Relaxed surfaces of V2Mo2O11 (P1)

Miller indices refer to the conventional cell with roughly a = 5.4 Å, b = 5.4 Å, c = 13.1 Å, alpha = 95.5°, beta = 95.7°, gamma = 94.5°. A slab's termination, or an adsorbate's site, needn't be the most stable one. Unless it was free, the lattice is the bulk crystal's, which may come from another functional.

A (1-10) slab (12 Mo, 66 O and 12 V atoms), relaxed in r2SCAN+rVV10 with the first 38 atoms held:
90
Lattice="7.3667 0 0 -1.8812 13.006 0 0 0 26.6376" pbc="T T F"
O -0.243 1.792 11.279
O 4.238 1.833 11.305
O -0.033 5.348 11.266
O 3.661 5.351 11.271
O 5.5 7.633 11.295
O 1.831 7.72 11.305
O 2.085 11.156 11.37
O 4.93 11.267 11.351
O 1.937 1.631 12.862
Mo 0.192 1.802 12.935
V 5.513 7.645 12.876
V 1.823 7.674 12.891
Mo 3.993 1.855 12.996
O -0.142 11.364 13.001
O -0.038 7.267 13.242
O 5.58 9.372 13.22
O 0.166 3.65 13.273
O 3.518 3.651 13.271
O 5.488 5.68 13.314
O 1.814 5.766 13.304
O 3.662 7.323 13.26
O 1.668 9.371 13.335
O 2.016 12.997 13.325
O 7.159 0.017 13.394
O 5.621 2.044 13.643
V -0.041 5.364 13.676
V 3.623 5.374 13.673
Mo 1.494 11.229 13.651
Mo 5.278 11.168 13.715
O 3.542 10.997 13.837
O 0.536 1.825 15.294
O 3.422 1.784 15.267
O -0.041 5.343 15.259
O 3.632 5.34 15.255
O 1.798 7.625 15.284
O 5.496 7.712 15.294
O 1.228 11.259 15.34
O 5.75 11.148 15.359
O 3.516 1.809 7.226
O 1.827 7.602 7.158
O 5.53 7.673 7.183
O 0.553 1.842 7.259
V 1.839 7.651 8.716
V 5.521 7.678 8.742
O 5.633 1.747 8.908
Mo 3.848 1.831 8.855
Mo 0.284 1.868 8.899
O 3.565 11.253 8.992
O -0.037 3.743 9.133
O 3.755 3.734 9.148
O -0.005 7.286 9.137
O 3.668 7.277 9.122
O 1.817 9.419 9.057
O 5.477 9.429 9.138
O -1.725 12.929 9.145
O 1.83 5.724 9.25
O 5.514 5.758 9.243
O 1.69 12.948 9.202
O 1.944 1.933 9.581
V -0.031 5.411 9.687
V 3.664 5.401 9.69
Mo 1.64 11.167 9.73
Mo 5.2 11.221 9.673
O -0.115 11.072 9.79
Mo 3.826 1.824 16.919
O 5.585 1.908 16.916
V 1.799 7.602 16.865
V 5.49 7.619 16.875
Mo 0.269 1.822 16.969
O 3.528 11.116 17.026
O -0.05 7.268 17.311
O 3.63 7.287 17.307
O 7.254 0.074 17.437
O 5.471 5.745 17.434
O 1.731 9.276 17.391
O 3.744 0.066 17.489
O -0.033 3.605 17.506
O 3.66 3.612 17.502
O 1.79 5.738 17.459
O 5.477 9.264 17.477
O 1.904 1.807 17.656
O -0.158 11.222 17.742
Mo 5.189 11.153 17.71
Mo 1.625 11.155 17.765
V -0.064 5.365 17.857
V 3.627 5.371 17.857
O 4.911 11.186 19.349
O -0.077 5.411 19.415
O 3.644 5.418 19.415
O 1.98 11.123 19.39

A (1-10) slab (20 Mo, 110 O and 20 V atoms), relaxed in r2SCAN+rVV10 with the first 56 atoms held:
150
Lattice="7.3667 0 0 -1.8812 13.006 0 0 0 34.6149" pbc="T T F"
O 7.159 0.017 13.394
O 5.621 2.044 13.643
V -0.041 5.364 13.676
V 3.623 5.374 13.673
Mo 1.494 11.229 13.651
Mo 5.278 11.168 13.715
O 3.542 10.997 13.837
O 0.536 1.825 15.294
O 3.422 1.784 15.267
O -0.041 5.343 15.259
O 3.632 5.34 15.255
O 1.798 7.625 15.284
O 5.496 7.712 15.294
O 1.228 11.259 15.34
O 5.75 11.148 15.359
O 5.601 1.623 16.85
Mo 3.857 1.794 16.923
V 1.811 7.637 16.865
V 5.487 7.666 16.879
Mo 0.291 1.847 16.984
O 3.523 11.356 16.99
O -0.04 7.315 17.249
O 3.626 7.259 17.231
O 1.877 9.364 17.209
O -0.184 3.643 17.26
O 3.83 3.641 17.262
O 1.786 5.672 17.303
O 5.478 5.758 17.292
O 5.332 9.363 17.323
O -1.686 12.989 17.313
O 3.456 0.009 17.383
O 1.919 2.036 17.632
Mo 5.159 11.221 17.64
V -0.079 5.366 17.662
V 3.623 5.356 17.665
Mo 1.575 11.16 17.704
O -0.16 10.989 17.825
O -0.07 5.332 19.244
O 3.624 5.335 19.248
O 4.201 1.817 19.282
O 7.086 1.776 19.256
O 5.462 7.617 19.272
O 1.794 7.703 19.283
O 2.048 11.14 19.348
O 4.893 11.251 19.328
O 1.899 1.615 20.839
Mo 0.155 1.786 20.912
V 5.476 7.629 20.854
V 1.785 7.658 20.868
Mo 3.955 1.839 20.973
O -0.18 11.348 20.978
O 3.481 3.635 21.248
O -0.076 7.251 21.219
O 3.625 7.307 21.237
O 5.542 9.356 21.198
O 0.128 3.633 21.25
O 1.828 7.625 7.131
O 3.525 1.733 7.236
O 5.538 7.676 7.152
O 0.54 1.781 7.25
V 1.843 7.66 8.689
V 5.526 7.686 8.712
O 5.635 1.698 8.928
Mo 0.279 1.849 8.89
Mo 3.847 1.8 8.865
O 1.814 9.43 9.038
O 3.569 11.264 9.043
O -0.045 3.727 9.077
O 3.772 3.714 9.101
O 0 7.286 9.108
O 3.672 7.28 9.087
O 5.496 9.446 9.088
O 1.834 5.72 9.197
O 5.518 5.76 9.2
O -1.686 12.897 9.171
O 1.665 12.925 9.262
O 1.941 1.941 9.566
V -0.025 5.401 9.634
V 3.67 5.389 9.634
Mo 5.205 11.207 9.706
Mo 1.641 11.144 9.791
O -0.103 11.034 9.922
O -0.024 5.324 11.209
O 3.663 5.338 11.211
O 5.493 7.684 11.248
O -0.218 1.783 11.264
O 4.204 1.837 11.3
O 1.835 7.764 11.274
O 2.143 11.102 11.421
O 4.935 11.221 11.389
V 5.51 7.65 12.831
O 1.935 1.639 12.882
Mo 0.187 1.803 12.924
V 1.82 7.68 12.858
Mo 3.988 1.856 12.992
O -0.14 11.363 12.996
O -0.041 7.258 13.199
O 3.663 7.317 13.224
O 5.581 9.364 13.232
O 0.155 3.655 13.26
O 3.524 3.659 13.264
O 5.487 5.685 13.291
O 1.814 5.768 13.286
O 1.66 9.364 13.348
O 2.014 12.996 13.317
O 5.451 5.672 21.326
O 1.776 5.76 21.333
O 1.628 9.35 21.313
O 1.974 12.987 21.315
O 7.125 0.002 21.379
O 5.582 2.025 21.627
Mo 1.462 11.21 21.627
V -0.076 5.341 21.691
V 3.589 5.351 21.688
Mo 5.243 11.152 21.697
O 3.506 10.981 21.789
O 0.501 1.838 23.231
O 3.314 1.841 23.2
O -0.084 5.279 23.273
O 3.604 5.289 23.271
O 1.776 7.668 23.338
O 5.44 7.703 23.333
O 5.688 11.128 23.348
O 1.228 11.233 23.318
O 5.538 1.953 24.74
Mo 3.79 1.842 24.838
Mo 0.228 1.813 24.911
V 1.76 7.611 24.915
V 5.45 7.609 24.911
O 3.492 11.077 25.021
O -0.09 7.247 25.331
O 3.755 0.08 25.403
O 7.156 0.091 25.39
O 3.593 7.283 25.353
O -0.072 3.574 25.524
O 3.616 3.589 25.522
O 1.754 5.726 25.472
O 5.43 5.727 25.452
O 1.668 9.283 25.458
O 5.466 9.265 25.505
O 1.862 1.765 25.584
Mo 1.591 11.184 25.744
Mo 5.157 11.151 25.691
O -0.194 11.281 25.696
V -0.1 5.338 25.867
V 3.586 5.353 25.876
O 4.891 11.221 27.331
O -0.111 5.384 27.425
O 3.601 5.393 27.434
O 1.929 11.212 27.372
